Relaxed structures from a DFT study of these cases:
- the reaction Al(hfac)* + Hhfac(g) → Al(hfac)2* + H* (on O) at a top Al atom (originally bonded to 3 O) on bare amorphous Al2O3
- a top Al atom (originally bonded to 3 O) carrying 1 hfac (the surface has 1 H on its O atoms) on bare amorphous Al2O3
- a top Al atom (originally bonded to 3 O) carrying 2 hfac (the surface has 2 H on its O atoms) on bare amorphous Al2O3

They can include metastable forms and reference structures, such as a clean host or a free molecule. Learned potentials proposed many of the starting structures, and made any amorphous part.

A slab (Al36C10F12H10O61), relaxed in r2SCAN+rVV10 with the first 52 atoms held:
129
Lattice="10.3634 0 0 -0.0736 10.699 0 0 0 30" pbc="T T F"
H 0.559 4.656 6
H 9.607 0.713 6.199
H 5.632 10.403 6.731
O 0.467 5.129 6.829
O 9.748 10.666 6.761
H 9.216 6.821 7.071
O 5.081 10.394 7.52
H 5.85 3.325 7.611
H 1.074 0.032 7.696
O 8.667 6.339 7.703
O 9.895 2.857 7.856
O 7.309 9.059 7.923
O 7.394 1.112 8.008
O 5.21 2.731 8.013
O 2.407 3.369 8.13
Al 9.449 4.684 8.081
Al 1.776 5.05 8.104
O 2.843 6.349 8.106
Al 8.641 10.293 8.097
O 1.708 0.529 8.281
Al 1.059 2.227 8.485
Al 5.694 1.061 8.626
O 7.882 4.029 8.639
O 9.609 8.793 8.656
Al 8.473 2.212 8.85
Al 5.698 9.097 8.78
Al 8.071 7.672 8.858
O 3.776 9.044 9.201
Al 3.864 3.176 9.336
O 0.419 4.942 9.326
O 9.387 0.712 9.424
Al 3.141 7.388 9.432
O 4.031 1.361 9.509
O 6.329 7.542 9.528
Al 2.936 10.63 9.5
O 5.972 10.427 9.972
Al 6.879 4.149 10.114
O 0.801 2.328 10.245
O 5.134 4.168 10.174
Al 10.305 8.272 10.16
O 1.593 7.613 10.329
O 9.011 7.104 10.36
O 7.605 2.534 10.503
O 2.728 4.054 10.619
Al 0.226 0.58 10.739
O 4.096 6.629 10.674
Al 0.954 4.024 10.781
O 1.936 10.629 10.955
O 7.274 5.504 11.122
Al 5.875 6.843 11.183
O 9.971 9.604 11.252
Al 4.009 4.947 11.604
Al 5.868 10.149 11.676
Al 8.964 6.054 11.754
Al 8.119 1.882 12.029
O 10.122 4.607 11.963
Al 1.877 7.164 12.023
O 9.793 1.427 12.139
O 6.234 8.419 12.146
O 7.282 0.38 12.41
O 0.129 7.253 12.427
Al 2.508 10.427 12.648
O 4.403 10.599 12.592
O 4.578 3.465 12.731
O 2.428 5.613 12.677
O 5.19 5.96 12.659
O 2.64 8.539 12.821
Al 10.213 8.905 13.025
O 2.272 1.517 13.308
O 8.521 5.807 13.481
O 0.837 10.299 13.464
Al 0.439 1.314 13.622
O 7.593 2.729 13.588
O 8.557 8.949 13.741
Al 9.927 4.654 13.786
Al 6.871 8.375 13.797
Al 3.458 2.639 13.864
Al 5.903 3.215 13.907
Al 7.933 10.592 13.979
O 0.02 2.97 14.205
Al 4.866 0.041 14.375
Al 5.049 6.062 14.374
Al 2.318 5.383 14.463
O 4.958 1.805 14.586
Al 2.68 8.379 14.618
O 6.381 9.949 14.581
O 9.208 0.867 14.694
O 6.426 7.096 14.839
O 3.036 3.923 14.908
O 6.074 4.665 14.916
O 3.459 6.732 14.922
O 0.931 8.203 14.88
O 0.631 5.509 14.956
Al 7.618 5.691 15.013
O 3.508 9.822 15.038
Al 8.838 2.585 15.06
H 0.625 7.306 15.081
O 8.755 4.325 15.479
O 8.69 6.558 16.239
H 8.774 7.51 16.317
Al 9.998 5.231 16.542
O 8.513 2.09 16.814
O 0.668 3.708 16.965
F 3.146 1.803 17.116
F 8.181 9.98 17.201
O 0.778 6.407 17.449
C 9.231 1.393 17.591
C 0.996 2.671 17.57
C 0.201 1.568 17.923
C 2.485 2.588 17.978
F 3.048 3.789 17.996
F 1.429 9.036 18.001
C 8.492 0.182 18.182
O 9.104 4.817 18.187
H 0.666 0.81 18.535
C 0.608 6.913 18.596
F 7.317 0.547 18.689
F 2.845 7.617 18.823
C 1.585 8.054 18.901
F 9.115 10.251 19.137
F 2.619 2.047 19.203
C 9.183 5.451 19.267
C 10.033 6.524 19.544
F 6.957 5.2 19.984
F 1.394 8.577 20.119
C 8.219 4.94 20.346
F 8.349 3.615 20.485
H 9.998 7.013 20.503
F 8.437 5.508 21.537

A slab (Al36C10F12H10O61), relaxed in r2SCAN+rVV10 with the first 52 atoms held:
129
Lattice="10.3634 0 0 -0.0736 10.699 0 0 0 30" pbc="T T F"
H 0.559 4.656 6
H 9.607 0.713 6.199
H 5.632 10.403 6.731
O 0.467 5.129 6.829
O 9.748 10.666 6.761
H 9.216 6.821 7.071
O 5.081 10.394 7.52
H 5.85 3.325 7.611
H 1.074 0.032 7.696
O 8.667 6.339 7.703
O 9.895 2.857 7.856
O 7.309 9.059 7.923
O 7.394 1.112 8.008
O 5.21 2.731 8.013
O 2.407 3.369 8.13
Al 9.449 4.684 8.081
Al 1.776 5.05 8.104
O 2.843 6.349 8.106
Al 8.641 10.293 8.097
O 1.708 0.529 8.281
Al 1.059 2.227 8.485
Al 5.694 1.061 8.626
O 7.882 4.029 8.639
O 9.609 8.793 8.656
Al 8.473 2.212 8.85
Al 5.698 9.097 8.78
Al 8.071 7.672 8.858
O 3.776 9.044 9.201
Al 3.864 3.176 9.336
O 0.419 4.942 9.326
O 9.387 0.712 9.424
Al 3.141 7.388 9.432
O 4.031 1.361 9.509
O 6.329 7.542 9.528
Al 2.936 10.63 9.5
O 5.972 10.427 9.972
Al 6.879 4.149 10.114
O 0.801 2.328 10.245
O 5.134 4.168 10.174
Al 10.305 8.272 10.16
O 1.593 7.613 10.329
O 9.011 7.104 10.36
O 7.605 2.534 10.503
O 2.728 4.054 10.619
Al 0.226 0.58 10.739
O 4.096 6.629 10.674
Al 0.954 4.024 10.781
O 1.936 10.629 10.955
O 7.274 5.504 11.122
Al 5.875 6.843 11.183
O 9.971 9.604 11.252
Al 4.009 4.947 11.604
Al 5.866 10.149 11.677
Al 8.961 6.053 11.753
Al 8.117 1.878 12.026
O 10.122 4.612 11.959
Al 1.877 7.167 12.027
O 9.79 1.417 12.142
O 6.234 8.419 12.147
O 7.282 0.376 12.413
O 0.132 7.262 12.435
O 4.403 10.599 12.593
O 4.574 3.463 12.729
O 2.428 5.614 12.676
O 5.193 5.958 12.657
Al 2.507 10.422 12.654
O 2.64 8.537 12.831
Al 10.198 8.916 13.004
O 2.269 1.511 13.314
O 8.524 5.81 13.478
O 0.833 10.291 13.468
Al 0.437 1.309 13.628
O 7.587 2.725 13.58
O 8.556 8.954 13.741
Al 9.929 4.655 13.782
Al 6.87 8.378 13.799
Al 3.456 2.637 13.866
Al 5.899 3.217 13.906
Al 7.932 10.596 13.986
O 0.007 2.967 14.192
Al 4.868 0.043 14.377
Al 5.056 6.059 14.373
Al 2.325 5.383 14.463
O 4.958 1.806 14.586
Al 2.691 8.376 14.632
O 6.382 9.951 14.585
O 9.209 0.868 14.709
O 6.431 7.097 14.839
O 3.046 3.925 14.907
O 6.081 4.665 14.912
O 3.471 6.728 14.92
O 0.958 8.197 14.941
Al 8.82 2.588 15.045
O 0.637 5.493 14.954
Al 7.624 5.696 15.013
O 3.513 9.824 15.04
H 0.652 7.298 15.124
O 8.754 4.327 15.468
O 8.709 6.556 16.237
H 8.812 7.507 16.302
Al 10 5.205 16.537
O 8.343 2.108 16.764
O 0.604 3.628 16.946
F 2.907 1.663 17.044
O 0.82 6.349 17.428
F 8.04 9.998 17.374
C 8.979 1.465 17.648
C 0.829 2.604 17.622
C 10.299 1.609 18.047
C 2.315 2.4 17.996
F 2.947 3.563 18.1
O 9.107 4.833 18.196
F 2.758 7.93 18.203
C 8.165 0.317 18.265
F 1.008 9.204 18.31
F 6.917 0.698 18.52
C 0.653 6.9 18.551
H 0.323 0.876 18.737
C 1.586 8.092 18.807
F 2.451 1.745 19.162
C 9.195 5.498 19.258
F 8.627 10.534 19.392
C 10.069 6.558 19.508
F 6.959 5.19 19.931
F 1.8 8.294 20.113
C 8.22 5.036 20.348
H 10.039 7.077 20.452
F 8.417 3.736 20.61
F 8.368 5.717 21.491

A slab (Al36C10F12H10O61), relaxed in r2SCAN+rVV10 with the first 52 atoms held:
129
Lattice="10.3634 0 0 -0.0736 10.699 0 0 0 30" pbc="T T F"
H 0.559 4.656 6
H 9.607 0.713 6.199
H 5.632 10.403 6.731
O 0.467 5.129 6.829
O 9.748 10.666 6.761
H 9.216 6.821 7.071
O 5.081 10.394 7.52
H 5.85 3.325 7.611
H 1.074 0.032 7.696
O 8.667 6.339 7.703
O 9.895 2.857 7.856
O 7.309 9.059 7.923
O 7.394 1.112 8.008
O 5.21 2.731 8.013
O 2.407 3.369 8.13
Al 9.449 4.684 8.081
Al 1.776 5.05 8.104
O 2.843 6.349 8.106
Al 8.641 10.293 8.097
O 1.708 0.529 8.281
Al 1.059 2.227 8.485
Al 5.694 1.061 8.626
O 7.882 4.029 8.639
O 9.609 8.793 8.656
Al 8.473 2.212 8.85
Al 5.698 9.097 8.78
Al 8.071 7.672 8.858
O 3.776 9.044 9.201
Al 3.864 3.176 9.336
O 0.419 4.942 9.326
O 9.387 0.712 9.424
Al 3.141 7.388 9.432
O 4.031 1.361 9.509
O 6.329 7.542 9.528
Al 2.936 10.63 9.5
O 5.972 10.427 9.972
Al 6.879 4.149 10.114
O 0.801 2.328 10.245
O 5.134 4.168 10.174
Al 10.305 8.272 10.16
O 1.593 7.613 10.329
O 9.011 7.104 10.36
O 7.605 2.534 10.503
O 2.728 4.054 10.619
Al 0.226 0.58 10.739
O 4.096 6.629 10.674
Al 0.954 4.024 10.781
O 1.936 10.629 10.955
O 7.274 5.504 11.122
Al 5.875 6.843 11.183
O 9.971 9.604 11.252
Al 4.009 4.947 11.604
Al 8.948 6.037 11.748
Al 5.863 10.144 11.678
O 10.125 4.62 11.95
Al 8.115 1.873 12.029
O 9.787 1.385 12.148
Al 1.873 7.171 12.052
O 6.241 8.418 12.148
O 7.282 0.368 12.415
O 0.136 7.295 12.471
O 4.395 10.579 12.592
O 4.572 3.452 12.72
O 2.438 5.615 12.672
O 5.201 5.951 12.652
Al 2.497 10.384 12.687
O 2.609 8.513 12.924
Al 10.117 8.952 12.912
O 2.258 1.464 13.341
O 8.527 5.813 13.462
O 0.793 10.236 13.517
Al 0.423 1.288 13.646
O 7.584 2.708 13.578
O 8.547 8.967 13.75
Al 9.94 4.656 13.783
Al 6.86 8.384 13.81
Al 3.451 2.619 13.858
Al 5.899 3.219 13.907
Al 7.919 10.614 14.009
O -0.006 2.953 14.167
Al 4.879 0.054 14.375
Al 5.081 6.042 14.372
Al 2.337 5.379 14.469
O 4.961 1.807 14.577
O 6.381 9.955 14.592
O 9.212 0.865 14.735
Al 2.753 8.355 14.739
O 6.444 7.094 14.84
O 3.057 3.912 14.894
O 6.112 4.665 14.906
O 0.663 5.47 14.925
O 3.506 6.701 14.927
Al 7.666 5.721 15.017
Al 8.816 2.6 15.053
O 3.55 9.839 15.059
O 8.768 4.338 15.451
O 1.154 8.267 15.451
H 0.891 9.167 15.666
H 9.243 7.453 15.831
O 8.834 6.637 16.147
Al 10.051 5.234 16.499
O 8.24 2.125 16.736
O 0.518 3.557 16.923
F 2.746 1.558 16.975
F 7.771 10.078 17.411
O 0.95 6.207 17.471
C 0.718 2.545 17.621
C 8.834 1.489 17.659
C 2.202 2.288 17.966
C 10.153 1.592 18.071
F 2.874 3.426 18.08
O 9.056 4.95 18.119
F 2.847 7.86 18.132
C 7.96 0.397 18.292
F 1.183 9.224 18.424
C 0.69 6.921 18.474
F 6.737 0.855 18.553
H 0.142 0.865 18.787
C 1.707 8.031 18.784
F 2.345 1.595 19.106
C 9.042 5.761 19.084
C 9.942 6.8 19.306
F 8.403 10.597 19.42
F 6.723 5.722 19.474
C 7.901 5.513 20.076
F 1.971 8.095 20.098
H 9.828 7.449 20.16
F 7.929 4.244 20.504
F 7.967 6.315 21.146

A slab (Al36C10F12H10O61), relaxed in r2SCAN+rVV10 with the first 52 atoms held:
129
Lattice="10.3634 0 0 -0.0736 10.699 0 0 0 30" pbc="T T F"
H 0.559 4.656 6
H 9.607 0.713 6.199
H 5.632 10.403 6.731
O 0.467 5.129 6.829
O 9.748 10.666 6.761
H 9.216 6.821 7.071
O 5.081 10.394 7.52
H 5.85 3.325 7.611
H 1.074 0.032 7.696
O 8.667 6.339 7.703
O 9.895 2.857 7.856
O 7.309 9.059 7.923
O 7.394 1.112 8.008
O 5.21 2.731 8.013
O 2.407 3.369 8.13
Al 9.449 4.684 8.081
Al 1.776 5.05 8.104
O 2.843 6.349 8.106
Al 8.641 10.293 8.097
O 1.708 0.529 8.281
Al 1.059 2.227 8.485
Al 5.694 1.061 8.626
O 7.882 4.029 8.639
O 9.609 8.793 8.656
Al 8.473 2.212 8.85
Al 5.698 9.097 8.78
Al 8.071 7.672 8.858
O 3.776 9.044 9.201
Al 3.864 3.176 9.336
O 0.419 4.942 9.326
O 9.387 0.712 9.424
Al 3.141 7.388 9.432
O 4.031 1.361 9.509
O 6.329 7.542 9.528
Al 2.936 10.63 9.5
O 5.972 10.427 9.972
Al 6.879 4.149 10.114
O 0.801 2.328 10.245
O 5.134 4.168 10.174
Al 10.305 8.272 10.16
O 1.593 7.613 10.329
O 9.011 7.104 10.36
O 7.605 2.534 10.503
O 2.728 4.054 10.619
Al 0.226 0.58 10.739
O 4.096 6.629 10.674
Al 0.954 4.024 10.781
O 1.936 10.629 10.955
O 7.274 5.504 11.122
Al 5.875 6.843 11.183
O 9.971 9.604 11.252
Al 4.009 4.947 11.604
Al 8.94 6.013 11.733
Al 5.849 10.152 11.671
Al 8.046 1.702 12.006
O 10.204 4.708 11.971
Al 1.857 7.195 12.062
O 6.244 8.415 12.147
O 9.775 1.345 12.177
O 7.176 0.308 12.448
O 0.151 7.379 12.517
O 5.229 5.939 12.629
O 4.375 10.546 12.622
O 4.533 3.48 12.738
O 2.479 5.641 12.653
Al 2.502 10.393 12.692
Al 10.073 9.031 12.913
O 2.606 8.527 12.958
O 2.283 1.457 13.347
O 7.565 2.759 13.431
O 8.59 5.86 13.462
Al 0.46 1.331 13.635
O 0.789 10.248 13.603
Al 6.929 8.512 13.76
Al 3.463 2.619 13.886
Al 5.913 3.259 13.857
Al 10.037 4.797 13.856
O 8.625 9.032 13.94
O 0.095 3.047 14.057
Al 5.215 6.116 14.332
Al 4.945 0.072 14.373
Al 2.464 5.386 14.415
O 4.988 1.833 14.577
Al 8.831 2.742 14.716
Al 2.87 8.352 14.726
O 6.565 7.159 14.788
O 6.417 9.963 14.761
O 9.216 1.056 14.928
O 3.014 3.88 14.949
O 6.147 4.7 14.88
O 0.812 5.673 14.916
O 3.621 6.718 14.868
Al 7.764 5.726 15.026
Al 8.129 10.378 14.99
O 3.61 9.845 15.105
O 8.757 4.297 15.405
O 1.291 8.125 15.617
H 0.957 8.983 15.899
O 8.929 6.817 16.019
H 8.657 7.738 16.077
Al 0.39 6.613 16.429
O 8.53 9.662 16.623
F 7.066 1.039 17.032
O 2.135 6.234 17.221
F 4.767 5.956 17.386
F 9.672 2.187 17.611
O 10.127 5.241 17.603
C 2.54 5.168 17.757
O 0.001 7.942 17.823
C 8.193 9.86 17.836
F 4.537 3.894 18.015
C 7.117 0.157 18.06
C 1.75 4.09 18.142
C 0.374 4.247 18.065
C 4.032 5.125 18.128
F 5.874 10.213 18.092
C 9.834 3.121 18.587
H 2.193 3.203 18.567
C 9.724 8.234 18.843
F 8.632 3.565 18.927
C 8.714 9.214 18.937
F 7.255 0.849 19.187
F 4.167 5.51 19.414
F 0.006 2.486 19.639
H 8.308 9.449 19.91
F 0.863 6.836 20.041
C 10.043 7.439 20.13
F 9.104 6.502 20.323
F 10.055 8.24 21.206
